Relaxed structures from a DFT study of Ti on Al's site in InAl7N8 (Cm)

They can include metastable forms and reference structures, such as a clean host or a free molecule. Learned potentials proposed many of the starting structures, and made any amorphous part.

A periodic cell (Al27In4N32Ti, charge +1), relaxed in r2SCAN:
64
Lattice="-5.0701 6.3149 5.4776 5.0701 6.3149 -5.4776 -5.1002 6.3149 -5.4806" pbc="T T T"
Al -0.029 11.001 -8.208
N -0.741 9.464 -7.438
Al -2.626 9.471 -7.312
Al -2.553 12.614 -7.296
N -0.612 12.592 -7.272
Al -2.668 15.8 -7.296
N -2.974 6.32 -5.471
N 1.92 6.316 -5.45
Al -5.109 9.501 -5.47
N -3.17 9.476 -5.455
In 0 9.476 -5.491
N 2.115 9.473 -5.47
In -5.094 12.635 -5.484
N -2.981 12.63 -5.469
Al -0.034 6.318 -5.443
Al -0.029 12.621 -5.406
Al -5.122 15.785 -5.435
N -3.169 15.792 -5.447
Al -2.533 7.9 -4.553
N -0.664 7.787 -4.466
Al 2.499 7.894 -4.53
N -5.76 8.012 -4.486
N -5.754 10.938 -4.465
Al -2.549 11.054 -4.523
N -0.674 11.153 -4.459
Al -2.555 14.208 -4.521
N -5.756 14.32 -4.464
N -5.758 17.26 -4.465
N -3.19 4.719 -2.713
Al -0.023 4.757 -2.728
N 1.891 4.753 -2.715
Ti -5.128 7.905 -2.713
N -3.184 7.92 -2.717
Al -0.022 7.879 -2.722
N 1.907 7.876 -2.708
N -3.188 11.038 -2.712
Al -5.094 11.071 -2.734
Al -0.02 11.072 -2.723
Al -5.103 14.225 -2.724
N -3.19 14.23 -2.714
N -0.722 6.317 -1.963
N -5.822 9.502 -1.958
N -0.723 12.637 -1.963
Al -2.502 3.154 -1.828
N -0.582 3.162 -1.822
Al -2.599 6.292 -1.812
Al -2.485 9.502 -1.814
N -0.573 9.477 -1.81
Al -7.586 12.636 -1.831
N -5.667 12.635 -1.813
Al -2.61 12.64 -1.827
N -3.155 6.314 0.03
In -5.065 9.473 0.019
N -2.959 9.474 0.005
Al -2.533 4.734 0.96
N -5.745 7.783 1.011
Al -2.532 7.895 0.959
Al -7.619 11.054 0.955
Al -2.536 11.054 0.957
N -5.742 11.166 1.005
N -3.175 4.76 2.767
Al -5.088 7.881 2.754
N -3.176 7.876 2.763
In -5.047 6.291 5.452

A periodic cell (Al27In4N32Ti, charge -1, atomic moments summing to 1.5 μB), relaxed in r2SCAN:
64
Lattice="-5.0701 6.3149 5.4776 5.0701 6.3149 -5.4776 -5.1002 6.3149 -5.4806" pbc="T T T"
Al -0.025 10.993 -8.205
N -0.738 9.446 -7.442
Al -2.62 9.47 -7.311
Al -2.526 12.603 -7.293
Al -2.718 15.828 -7.302
N -0.64 12.463 -7.239
Al -0.03 6.291 -5.456
N -3.158 9.472 -5.457
In -0.012 9.5 -5.487
N 2.093 9.485 -5.467
N -2.997 12.632 -5.463
In -5.076 6.344 -5.442
N 1.915 6.315 -5.444
Al -5.117 9.491 -5.449
N -3.208 15.782 -5.44
N -0.635 7.778 -4.497
Al -2.51 7.879 -4.549
Al 2.535 7.905 -4.521
N -5.78 8.045 -4.517
N -5.749 10.974 -4.495
Al -2.552 11.057 -4.522
N -0.682 11.173 -4.457
Al -2.568 14.21 -4.512
N -5.752 14.313 -4.466
N -5.746 17.268 -4.462
Al -0.014 4.726 -2.759
N -3.172 4.698 -2.723
N 1.891 4.742 -2.715
N -3.025 7.88 -2.746
Al -0.027 7.868 -2.741
N 1.896 7.87 -2.702
N -3.197 11.033 -2.708
Al -5.118 11.104 -2.748
Al -0.047 11.089 -2.721
Al -5.101 14.226 -2.727
N -3.196 14.224 -2.696
Ti -5.078 7.979 -2.529
N -0.697 6.289 -1.99
N -5.978 9.69 -1.991
N -0.725 12.63 -1.919
Al -2.496 3.151 -1.816
N -0.579 3.164 -1.815
Al -2.577 6.289 -1.831
Al -2.505 9.454 -1.811
N -0.564 9.475 -1.82
Al -7.594 12.629 -1.835
Al -2.606 12.63 -1.811
N -5.674 12.667 -1.825
In -5.047 9.366 -0.1
N -3.136 6.313 0.027
In 0.006 6.333 -0.038
Al -5.113 6.357 0.032
N -2.896 9.494 0.036
Al -0.051 9.479 0.043
N -8.032 12.617 -0.003
Al -7.594 11.029 0.936
Al -2.534 4.742 0.959
Al -2.531 7.897 0.956
N -5.71 11.104 0.967
Al -2.525 11.062 0.965
N -5.787 7.773 1.082
N -3.226 4.792 2.746
Al -5.1 7.875 2.78
N -3.182 7.877 2.767

A periodic cell (Al27In4N32Ti, charge -3, atomic moments summing to 1.4 μB), relaxed in r2SCAN:
64
Lattice="-5.0701 6.3149 5.4776 5.0701 6.3149 -5.4776 -5.1002 6.3149 -5.4806" pbc="T T T"
Al -0.001 11.029 -8.171
N -0.721 9.439 -7.455
Al -2.604 9.466 -7.318
Al -2.503 12.624 -7.305
Al -2.892 15.814 -7.295
N -0.636 12.486 -7.24
N -3.128 9.473 -5.464
In -0.016 9.514 -5.489
N 2.087 9.487 -5.456
N -2.98 12.652 -5.479
N 1.916 6.297 -5.443
In -5.032 6.353 -5.441
Al -5.095 9.472 -5.391
N -3.309 15.777 -5.419
N -5.827 8.015 -4.566
N -0.622 7.759 -4.54
Al -2.497 7.871 -4.542
Al 2.512 7.896 -4.509
N -5.752 10.972 -4.494
Al -2.533 11.083 -4.535
N -0.675 11.204 -4.487
Al -2.582 14.237 -4.515
N -5.713 14.245 -4.423
N -5.697 17.33 -4.414
Al -0.004 4.708 -2.765
N -2.964 7.84 -2.77
Al -0.101 7.854 -2.755
N -3.15 4.689 -2.709
N 1.901 4.74 -2.708
N 1.814 7.834 -2.718
Al -5.081 10.976 -2.725
N -3.135 11.112 -2.745
Al -0.101 11.1 -2.733
Al -5.075 14.195 -2.702
N -3.179 14.241 -2.674
Ti -5.108 8.212 -2.55
N -0.696 6.256 -1.991
N -6.219 9.715 -2.033
N -0.579 9.476 -1.859
N -0.715 12.645 -1.905
Al -2.475 3.156 -1.797
N -0.559 3.162 -1.792
Al -2.584 6.298 -1.838
Al -2.653 9.445 -1.808
Al -7.572 12.585 -1.845
N -5.647 12.619 -1.828
Al -2.585 12.648 -1.806
In -4.961 9.361 -0.165
N -3.118 6.313 0.032
In 0.028 6.307 -0.045
Al -5.1 6.418 0
N -7.994 12.6 -0.012
Al -5.093 12.564 0.011
N -2.589 9.495 0.099
Al -0.249 9.481 0.06
Al -7.605 10.99 0.926
Al -2.534 4.736 0.984
Al -2.488 7.875 0.977
N -5.706 11.062 0.961
Al -2.47 11.081 0.992
N -5.802 7.803 1.097
N -3.302 4.819 2.729
Al -5.092 7.878 2.781
N -3.166 7.864 2.781

A periodic cell (Al27In4N32Ti, charge -2, atomic moments summing to 0.8 μB), relaxed in r2SCAN:
64
Lattice="-5.0701 6.3149 5.4776 5.0701 6.3149 -5.4776 -5.1002 6.3149 -5.4806" pbc="T T T"
Al -0.008 11.026 -8.189
N -0.732 9.46 -7.448
Al -2.617 9.476 -7.318
Al -2.526 12.621 -7.298
Al -2.808 15.826 -7.32
N -0.644 12.506 -7.25
In -5.048 6.356 -5.453
Al -5.114 9.489 -5.456
N -3.151 9.475 -5.466
In -0.011 9.514 -5.487
N 2.094 9.487 -5.466
N -2.998 12.642 -5.472
N 1.919 6.314 -5.441
N -3.261 15.779 -5.448
Al -2.502 7.871 -4.573
N -0.631 7.769 -4.527
Al 2.549 7.91 -4.517
N -5.767 8.04 -4.539
N -5.743 10.979 -4.518
Al -2.553 11.069 -4.529
N -0.687 11.198 -4.481
Al -2.585 14.227 -4.515
N -5.723 14.278 -4.446
N -5.704 17.316 -4.435
Al -0.011 4.713 -2.785
N -3.012 7.857 -2.793
Al -0.058 7.866 -2.76
Al -5.138 11.083 -2.752
N -3.158 4.693 -2.726
N 1.894 4.752 -2.709
N 1.854 7.852 -2.72
N -3.207 11.044 -2.722
Al -0.082 11.092 -2.735
Al -5.091 14.225 -2.717
N -3.197 14.228 -2.683
Ti -5.065 8.081 -2.493
N -6.117 9.688 -2.113
N -0.703 6.276 -2.016
N -0.592 9.47 -1.852
N -0.735 12.624 -1.913
Al -2.491 3.151 -1.815
N -0.576 3.167 -1.816
Al -2.582 6.292 -1.847
Al -2.593 9.431 -1.785
Al -7.597 12.616 -1.847
Al -2.61 12.626 -1.81
N -5.675 12.658 -1.83
In -4.963 9.308 -0.163
In 0.009 6.329 -0.065
N -3.119 6.316 0.024
Al -5.106 6.418 0.016
Al -0.157 9.488 0.045
N -8.01 12.602 -0.019
Al -5.096 12.583 0.011
N -2.685 9.512 0.102
Al -7.59 11.001 0.912
N -5.692 11.059 0.931
Al -2.53 4.74 0.962
Al -2.5 7.89 0.971
Al -2.479 11.088 0.989
N -5.819 7.783 1.115
N -3.272 4.814 2.726
Al -5.108 7.87 2.785
N -3.181 7.877 2.774

A periodic cell (Al27In4N32Ti, charge -2, atomic moments summing to 2.1 μB), relaxed in r2SCAN:
64
Lattice="-5.0701 6.3149 5.4776 5.0701 6.3149 -5.4776 -5.1002 6.3149 -5.4806" pbc="T T T"
Al -0.022 10.981 -8.203
N -0.74 9.426 -7.461
Al -2.617 9.475 -7.323
Al -2.502 12.606 -7.291
Al -2.722 15.828 -7.298
N -0.662 12.363 -7.21
N 1.919 6.311 -5.457
Al -5.108 9.489 -5.454
N -3.149 9.478 -5.468
In -0.017 9.527 -5.508
N 2.091 9.495 -5.481
N -3.003 12.642 -5.462
In -5.058 6.343 -5.436
N -3.22 15.784 -5.436
N -5.802 8.048 -4.56
N -0.619 7.784 -4.527
Al -2.499 7.886 -4.544
Al 2.524 7.909 -4.538
N -5.748 10.969 -4.5
Al -2.548 11.067 -4.528
N -0.685 11.185 -4.452
Al -2.558 14.213 -4.522
N -5.752 14.315 -4.473
N -5.745 17.267 -4.466
Al -0.013 4.729 -2.77
N -2.983 7.886 -2.768
Al -0.05 7.871 -2.754
N -3.167 4.701 -2.737
N 1.884 4.743 -2.726
N 1.887 7.872 -2.719
Al -5.11 11.1 -2.75
N -3.191 11.051 -2.719
Al -0.056 11.09 -2.721
Al -5.096 14.223 -2.736
N -3.191 14.23 -2.702
Ti -5.176 7.994 -2.533
N -0.701 6.283 -2.001
Al -2.606 6.322 -1.853
N -6.015 9.78 -1.949
N -0.72 12.631 -1.911
Al -2.493 3.163 -1.829
N -0.578 3.168 -1.821
Al -2.536 9.44 -1.834
N -0.572 9.479 -1.823
Al -7.584 12.619 -1.85
Al -2.598 12.634 -1.82
N -5.664 12.677 -1.84
In 0.001 6.331 -0.053
In -5.052 9.358 -0.111
N -3.121 6.314 0.025
Al -5.104 6.368 0.001
N -2.893 9.494 0.031
Al -0.059 9.482 0.032
N -8.014 12.618 -0.015
Al -5.096 12.603 0.005
Al -2.532 7.898 0.949
Al -7.585 11.029 0.928
Al -2.534 4.745 0.956
N -5.705 11.106 0.959
Al -2.526 11.059 0.96
N -5.783 7.768 1.099
N -3.243 4.794 2.735
Al -5.094 7.873 2.786
N -3.179 7.876 2.766

A periodic cell (Al27In4N32Ti, atomic moments summing to 0.9 μB), relaxed in r2SCAN:
64
Lattice="-5.0701 6.3149 5.4776 5.0701 6.3149 -5.4776 -5.1002 6.3149 -5.4806" pbc="T T T"
Al -0.027 10.993 -8.196
N -0.739 9.448 -7.44
Al -2.622 9.467 -7.309
Al -2.531 12.599 -7.284
Al -2.667 15.815 -7.292
N -0.617 12.503 -7.215
In -5.084 6.322 -5.487
N -2.974 6.318 -5.475
N 1.91 6.31 -5.454
N -3.165 9.475 -5.456
In -0.016 9.483 -5.489
N 2.088 9.488 -5.478
N -2.989 12.628 -5.458
Al -0.038 6.318 -5.449
Al -0.031 12.601 -5.402
Al -5.125 15.792 -5.432
N -3.181 15.789 -5.439
N -5.796 8.041 -4.574
N -0.648 7.787 -4.47
Al -2.529 7.891 -4.526
Al 2.508 7.902 -4.549
N -5.753 10.955 -4.476
Al -2.554 11.049 -4.517
Al -2.549 14.208 -4.523
N -5.759 14.325 -4.465
N -5.755 17.267 -4.461
N -0.682 11.145 -4.439
N -3.183 4.714 -2.717
N 1.894 4.746 -2.717
Al -0.016 4.753 -2.737
Ti -5.169 7.893 -2.697
N -3.09 7.9 -2.712
Al -0.01 7.874 -2.723
N 1.93 7.871 -2.708
N -3.189 11.032 -2.707
Al -5.102 11.077 -2.734
Al -0.024 11.072 -2.712
Al -5.1 14.224 -2.727
N -3.185 14.226 -2.714
N -0.7 6.308 -1.963
N -0.722 12.636 -1.958
N -5.873 9.594 -1.934
Al -2.502 3.158 -1.828
N -0.583 3.168 -1.838
Al -2.585 6.303 -1.822
Al -2.485 9.47 -1.821
N -0.558 9.475 -1.804
Al -7.589 12.637 -1.831
Al -2.607 12.631 -1.824
N -5.669 12.651 -1.82
Al -0.012 3.189 0.003
N -3.151 6.315 0.032
In 0.006 6.33 -0.008
In -5.071 9.476 -0.013
N -2.961 9.474 0.007
Al -2.534 4.737 0.957
N -5.738 7.783 1.006
Al -2.536 7.895 0.957
Al -7.616 11.054 0.952
Al -2.535 11.054 0.955
N -5.739 11.164 1.003
N -3.189 4.772 2.76
Al -5.092 7.881 2.753
N -3.18 7.878 2.763

A periodic cell (Al55In8N64Ti, charge +1), relaxed in r2SCAN:
128
Lattice="-10.1702 -6.3149 -0.003 10.1702 -6.3149 0.003 0.0301 -6.3149 10.9582" pbc="T T T"
N -2.951 -9.473 0.009
Al -0.065 -9.454 0.024
N 1.914 -9.432 0.002
Al -5.094 -6.339 0.02
N -3.161 -6.313 0.028
N 2.121 -6.305 0.007
Al 5.071 -6.311 0.037
N 7.028 -6.316 0.032
N -2.971 -3.163 0.011
Al -0.021 -3.165 0.037
N 1.93 -3.162 0.03
Al -2.53 -11.05 0.96
Ti 2.504 -11.047 0.957
N -0.63 -10.936 1.018
N -0.658 -7.999 1.018
Al -7.616 -7.933 0.968
Al -2.537 -7.892 0.961
Al 2.556 -7.853 0.967
Al 7.634 -7.899 0.967
N -5.746 -7.779 1.013
N 4.43 -7.782 1.02
N -5.761 -4.851 1.015
N 4.436 -4.849 1.018
Al -2.532 -4.738 0.959
Al 2.556 -4.736 0.962
N -0.659 -4.624 1.018
N -0.654 -1.698 1.019
N -3.168 -11.069 2.764
Al 5.086 -11.068 2.791
Al -0.042 -11.034 2.779
N 1.899 -11.037 2.808
N -8.262 -7.913 2.764
Al -5.089 -7.878 2.759
N -3.178 -7.875 2.765
Al -0.011 -7.906 2.761
N 1.909 -7.913 2.765
Al 5.085 -7.872 2.764
N 6.995 -7.878 2.77
Al 10.16 -7.917 2.767
N -3.184 -4.755 2.762
Al 5.083 -4.754 2.761
Al -0.005 -4.719 2.759
N 1.91 -4.719 2.766
N -0.707 -9.468 3.528
N -5.797 -6.315 3.524
N 4.38 -6.316 3.527
N -0.709 -3.161 3.525
Al 2.493 -12.661 3.687
Al -2.494 -12.633 3.659
N -0.569 -12.633 3.667
Al -7.572 -9.48 3.656
N -5.652 -9.472 3.663
Al -2.599 -9.47 3.658
N 4.512 -9.472 3.669
Al 7.575 -9.473 3.66
Al 2.601 -9.443 3.686
Al -2.491 -6.317 3.656
N -0.571 -6.313 3.665
Al 2.491 -6.31 3.658
In -5.063 -12.63 5.479
N -2.952 -12.63 5.486
Al -0.013 -12.63 5.523
N 1.941 -12.632 5.515
In -10.15 -9.473 5.476
N -8.038 -9.474 5.483
Al -5.092 -9.473 5.516
N -3.142 -9.473 5.507
In 0.017 -9.473 5.485
N 2.129 -9.471 5.496
Al 5.082 -9.472 5.528
N 7.029 -9.473 5.509
In -5.06 -6.317 5.485
N -2.952 -6.316 5.485
Al -0.011 -6.315 5.516
N 1.942 -6.315 5.506
Al -2.522 -14.207 6.435
Al 2.563 -14.212 6.435
Al -7.606 -11.051 6.426
Al -2.523 -11.053 6.435
Al 7.649 -11.053 6.437
Al 2.562 -11.05 6.442
Al -2.522 -7.894 6.435
Al 2.564 -7.892 6.435
N -0.645 -14.096 6.495
N -0.644 -11.164 6.498
N -5.73 -10.939 6.494
N 4.44 -10.939 6.497
N -5.731 -8.008 6.494
N 4.44 -8.006 6.499
N -0.644 -7.779 6.496
N -0.644 -4.85 6.494
N -3.163 -14.226 8.244
Al 0.005 -14.185 8.234
N 1.921 -14.184 8.239
N -8.249 -11.069 8.241
Al 0.008 -11.07 8.239
N 1.924 -11.067 8.247
Al 10.174 -11.067 8.234
Al -5.074 -11.033 8.23
N -3.164 -11.034 8.245
Al 5.095 -11.033 8.238
N 7.01 -11.034 8.246
Al -5.076 -7.909 8.232
N -3.162 -7.914 8.245
Al 0.006 -7.881 8.233
N 1.922 -7.879 8.243
Al 5.096 -7.916 8.237
N -0.694 -12.629 9.006
N -5.782 -9.475 9.003
N 4.395 -9.472 9.01
N -0.689 -6.315 8.998
Al -2.48 -15.787 9.128
N -0.556 -15.786 9.139
Al 2.505 -15.775 9.094
Al -7.558 -12.638 9.091
N -5.647 -12.629 9.146
Al -2.581 -12.63 9.128
Al 2.612 -12.626 9.134
N 4.534 -12.63 9.147
Al 7.586 -12.631 9.13
Al -2.475 -9.475 9.13
N -0.556 -9.473 9.148
Al 2.507 -9.475 9.134
In 5.133 -15.766 10.944
N -8.027 -12.657 10.949
In -5.035 -15.79 10.955
In 0.041 -12.626 10.956
In 10.167 -12.644 10.953

A periodic cell (Al55In8N64Ti, charge -1, atomic moments summing to 1.6 μB), relaxed in r2SCAN:
128
Lattice="-10.1702 -6.3149 -0.003 10.1702 -6.3149 0.003 0.0301 -6.3149 10.9582" pbc="T T T"
N -2.946 -9.48 0.003
Al -0.037 -9.431 0.011
In -10.084 -6.307 0
Al -5.133 -6.34 0.024
N -3.158 -6.328 0.016
In 0.007 -6.31 0
N 2.116 -6.278 0.004
Al 5.073 -6.322 0.039
N 7.025 -6.308 0.033
In -5.126 -3.195 0.015
N -2.987 -3.154 0.007
Al -0.024 -3.156 0.04
N 1.924 -3.199 0.029
Al -7.598 -7.95 0.944
Al 2.548 -7.849 0.946
Al -2.502 -11.049 0.96
Ti 2.312 -11.036 0.957
N -0.616 -10.913 1.03
N -0.682 -7.988 1.024
Al -2.55 -7.89 0.958
Al 7.636 -7.896 0.953
N -5.718 -7.824 1.019
N 4.431 -7.779 1.015
N -5.707 -4.902 1.009
N 4.434 -4.858 1.019
Al -2.564 -4.739 0.952
Al 2.554 -4.737 0.96
N -0.678 -4.62 1.014
N -0.658 -1.682 1.008
Al -5.111 -4.769 2.74
N -3.171 -11.071 2.764
Al -0.019 -11.034 2.805
N -8.259 -7.913 2.763
Al -5.094 -7.878 2.76
N -3.183 -7.873 2.772
Al -0.014 -7.911 2.756
N 1.906 -7.904 2.768
Al 5.075 -7.884 2.757
N 6.989 -7.88 2.764
Al 10.163 -7.906 2.751
N -3.179 -4.757 2.772
Al 5.082 -4.757 2.759
Al -0.015 -4.716 2.751
N 1.904 -4.717 2.767
N 1.846 -11.009 2.991
N -0.729 -9.457 3.536
N -5.801 -6.326 3.532
N 4.378 -6.318 3.523
N -0.709 -3.156 3.52
Al -2.496 -12.639 3.655
N -0.588 -12.646 3.678
Al 2.481 -12.628 3.687
Al -7.576 -9.472 3.652
N -5.653 -9.478 3.669
Al -2.604 -9.467 3.658
Al 2.599 -9.457 3.694
N 4.52 -9.475 3.671
Al 7.571 -9.476 3.652
Al -2.493 -6.313 3.656
N -0.571 -6.309 3.668
Al 2.488 -6.311 3.653
In -5.064 -12.627 5.474
N -2.954 -12.629 5.487
Al -0.006 -12.629 5.521
N 1.942 -12.642 5.534
In -10.15 -9.471 5.472
N -8.038 -9.472 5.482
Al -5.093 -9.472 5.517
N -3.146 -9.472 5.511
In 0.031 -9.469 5.478
N 2.138 -9.457 5.518
Al 5.083 -9.477 5.515
N 7.034 -9.476 5.509
In -5.059 -6.316 5.476
N -2.949 -6.316 5.489
Al -0.008 -6.316 5.517
N 1.946 -6.311 5.505
Al -2.52 -14.209 6.432
Al 2.568 -14.209 6.434
Al -2.52 -11.051 6.435
Al 7.654 -11.054 6.44
Al -7.604 -11.045 6.432
Al 2.561 -11.048 6.441
Al -2.519 -7.892 6.438
Al 2.574 -7.893 6.433
N -0.647 -14.095 6.492
N -0.642 -11.159 6.495
N -5.727 -10.936 6.492
N 4.443 -10.941 6.496
N -5.723 -8.006 6.497
N 4.453 -8.009 6.489
N -0.645 -7.78 6.498
N -0.638 -4.85 6.497
N -3.156 -14.233 8.236
Al 0.008 -14.183 8.232
N 1.921 -14.171 8.216
Al 5.096 -14.227 8.245
N -8.241 -11.067 8.236
Al 0.008 -11.067 8.239
N 1.922 -11.067 8.244
Al 10.184 -11.07 8.248
Al -5.073 -11.031 8.235
N -3.155 -11.029 8.242
Al 5.093 -11.036 8.237
N 7.008 -11.039 8.244
N -3.159 -7.906 8.245
Al 0.011 -7.874 8.241
N 1.921 -7.899 8.206
Al 5.105 -7.919 8.229
N -0.695 -12.627 9.003
N -5.781 -9.47 8.997
N 4.393 -9.475 9.002
N -0.685 -6.314 9.014
Al -2.476 -15.791 9.124
N -0.571 -15.781 9.12
Al 2.495 -15.756 9.115
Al -7.539 -12.666 9.08
N -5.618 -12.639 9.107
Al -2.587 -12.633 9.133
Al 2.602 -12.625 9.135
N 4.528 -12.629 9.147
Al 7.603 -12.629 9.142
Al -2.484 -9.468 9.142
N -0.56 -9.472 9.146
Al 2.499 -9.473 9.135
N -7.969 -12.843 10.836
N 1.884 -15.58 10.889
In 5.144 -9.496 10.95

A periodic cell (Al55In8N64Ti, atomic moments summing to 0.9 μB), relaxed in r2SCAN:
128
Lattice="-10.1702 -6.3149 -0.003 10.1702 -6.3149 0.003 0.0301 -6.3149 10.9582" pbc="T T T"
N -2.949 -9.48 0.008
Al -0.047 -9.44 0.018
Al -5.093 -6.341 0.027
N -3.149 -6.326 0.021
In 0.006 -6.312 0.001
N 2.117 -6.292 0.006
Al 5.069 -6.32 0.04
N 7.026 -6.314 0.032
In -5.096 -3.175 0.003
N -2.975 -3.159 0.007
Al -0.024 -3.165 0.039
N 1.927 -3.178 0.027
Al -7.613 -7.934 0.949
Al 2.546 -7.861 0.95
Al -2.512 -11.054 0.958
Ti 2.46 -11.065 0.96
N -0.612 -10.933 1.019
N -0.671 -7.995 1.024
Al -2.54 -7.894 0.961
Al 7.632 -7.901 0.959
N -5.737 -7.802 1.012
N 4.427 -7.785 1.017
N -5.696 -4.893 1.024
N 4.433 -4.856 1.02
Al -2.547 -4.739 0.956
Al 2.553 -4.736 0.959
N -0.667 -4.624 1.018
N -0.657 -1.695 1.017
N -3.167 -11.07 2.761
Al -0.019 -11.03 2.792
N -8.259 -7.905 2.76
Al -5.096 -7.878 2.759
N -3.183 -7.874 2.767
Al -0.009 -7.909 2.76
N 1.91 -7.907 2.767
Al 5.079 -7.879 2.759
N 6.993 -7.878 2.767
Al -5.086 -4.767 2.771
N -3.173 -4.757 2.772
Al 5.084 -4.757 2.759
Al -0.009 -4.718 2.757
N 1.909 -4.715 2.766
Al -0.007 -1.597 2.758
N 1.879 -11.007 2.902
N -0.72 -9.462 3.531
N -5.799 -6.323 3.534
N 4.38 -6.316 3.526
N -0.706 -3.157 3.525
Al -2.493 -12.634 3.656
N -0.577 -12.637 3.669
Al 2.485 -12.632 3.687
Al -7.575 -9.47 3.652
N -5.653 -9.477 3.665
Al -2.602 -9.468 3.657
N 4.521 -9.473 3.671
Al 7.575 -9.474 3.657
Al 2.603 -9.449 3.695
Al -2.489 -6.317 3.658
N -0.569 -6.313 3.668
Al 2.49 -6.31 3.654
In -5.062 -12.628 5.478
N -2.952 -12.629 5.486
Al -0.008 -12.63 5.521
N 1.942 -12.635 5.526
In -10.147 -9.473 5.475
N -8.035 -9.469 5.481
Al -5.092 -9.473 5.518
N -3.143 -9.473 5.507
In 0.027 -9.47 5.479
N 2.136 -9.46 5.512
Al 5.084 -9.474 5.52
N 7.034 -9.474 5.51
In -5.06 -6.318 5.484
N -2.95 -6.318 5.488
Al -0.006 -6.315 5.517
N 1.948 -6.31 5.507
Al -2.521 -14.207 6.434
Al 2.566 -14.209 6.437
Al -2.52 -11.051 6.435
Al 7.651 -11.055 6.438
Al -7.605 -11.044 6.431
Al 2.564 -11.047 6.441
Al -2.521 -7.895 6.438
Al 2.57 -7.89 6.437
N -0.646 -14.096 6.492
N -0.642 -11.162 6.494
N -5.728 -10.938 6.494
N 4.443 -10.939 6.496
N -5.727 -8.009 6.497
N 4.448 -8.006 6.495
N -0.644 -7.779 6.494
N -0.641 -4.85 6.494
N -3.159 -14.23 8.241
Al 0.007 -14.187 8.231
N 1.921 -14.177 8.23
N -8.245 -11.066 8.24
Al 0.009 -11.068 8.236
N 1.923 -11.067 8.245
Al -5.074 -11.033 8.235
N -3.159 -11.034 8.243
Al 5.092 -11.037 8.237
N 7.007 -11.037 8.246
Al -5.077 -7.914 8.239
N -3.162 -7.913 8.246
Al 0.01 -7.878 8.232
N 1.924 -7.888 8.226
Al 5.101 -7.916 8.234
Al 0.008 -4.754 8.235
N -0.691 -12.629 9.003
N -5.783 -9.475 9.003
N 4.397 -9.474 9.006
N -0.69 -6.315 9.002
Al -2.478 -15.79 9.126
N -0.566 -15.786 9.129
Al 2.496 -15.764 9.117
Al -7.547 -12.649 9.085
N -5.63 -12.635 9.132
Al -2.578 -12.632 9.13
Al 2.608 -12.625 9.135
N 4.532 -12.632 9.149
Al 7.591 -12.632 9.135
Al -2.477 -9.473 9.137
N -0.555 -9.471 9.145
Al 2.505 -9.475 9.133
N 1.9 -15.671 10.93
N -8.01 -12.731 10.889
In 5.138 -9.488 10.955
In 0.04 -6.329 10.953

A periodic cell (Al27In4N32Ti, charge +1), relaxed in HSE06:
64
Lattice="-5.0701 6.3149 5.4776 5.0701 6.3149 -5.4776 -5.1002 6.3149 -5.4806" pbc="T T T"
Al -0.036 11.035 -8.201
N -0.735 9.472 -7.434
Al -2.621 9.481 -7.34
Al -2.521 12.63 -7.302
N -0.598 12.629 -7.291
Al -2.627 15.789 -7.302
Al -0.024 6.292 -5.456
N -3.177 9.5 -5.469
In 0.009 9.494 -5.499
N 2.105 9.468 -5.466
In -5.09 12.633 -5.481
N -2.986 12.637 -5.473
N -3.171 15.786 -5.451
N 1.916 6.317 -5.449
Al -0.04 12.634 -5.436
Al -5.122 15.784 -5.435
N -0.69 7.788 -4.469
Ti -2.584 7.898 -4.525
Al 2.541 7.893 -4.519
N -5.734 8 -4.468
N -5.756 10.949 -4.468
Al -2.543 11.086 -4.513
N -0.668 11.154 -4.467
Al -2.549 14.209 -4.523
N -5.756 14.314 -4.468
N -5.752 17.259 -4.467
N -3.189 4.715 -2.709
Al -0.021 4.757 -2.723
N 1.895 4.761 -2.717
Al -5.138 7.91 -2.707
N -3.192 7.909 -2.684
Al -0.013 7.877 -2.694
N 1.894 7.877 -2.715
Al -5.107 11.03 -2.724
N -3.189 11.033 -2.712
Al -0.019 11.069 -2.723
Al -5.104 14.226 -2.728
N -3.19 14.226 -2.714
N -0.721 6.316 -1.953
N -5.806 9.473 -1.952
N -0.718 12.63 -1.959
Al -7.582 12.624 -1.86
Al -2.504 3.149 -1.826
N -0.583 3.16 -1.817
Al -2.604 6.287 -1.797
Al -2.494 9.501 -1.798
N -0.581 9.473 -1.813
N -5.669 12.629 -1.815
Al -2.612 12.636 -1.829
Al -0.06 3.171 0.029
N -3.158 6.312 0.036
In -5.076 9.47 -0.003
N -2.971 9.474 0.016
N -8.055 12.615 0
In -0.024 12.619 -0.013
Al -2.536 4.735 0.96
N -5.74 7.789 1.011
Al -2.534 7.894 0.955
Al -7.614 11.018 0.969
Al -2.536 11.051 0.958
N -5.741 11.161 1.009
N -3.175 4.752 2.766
Al -5.092 7.877 2.753
N -3.174 7.876 2.767
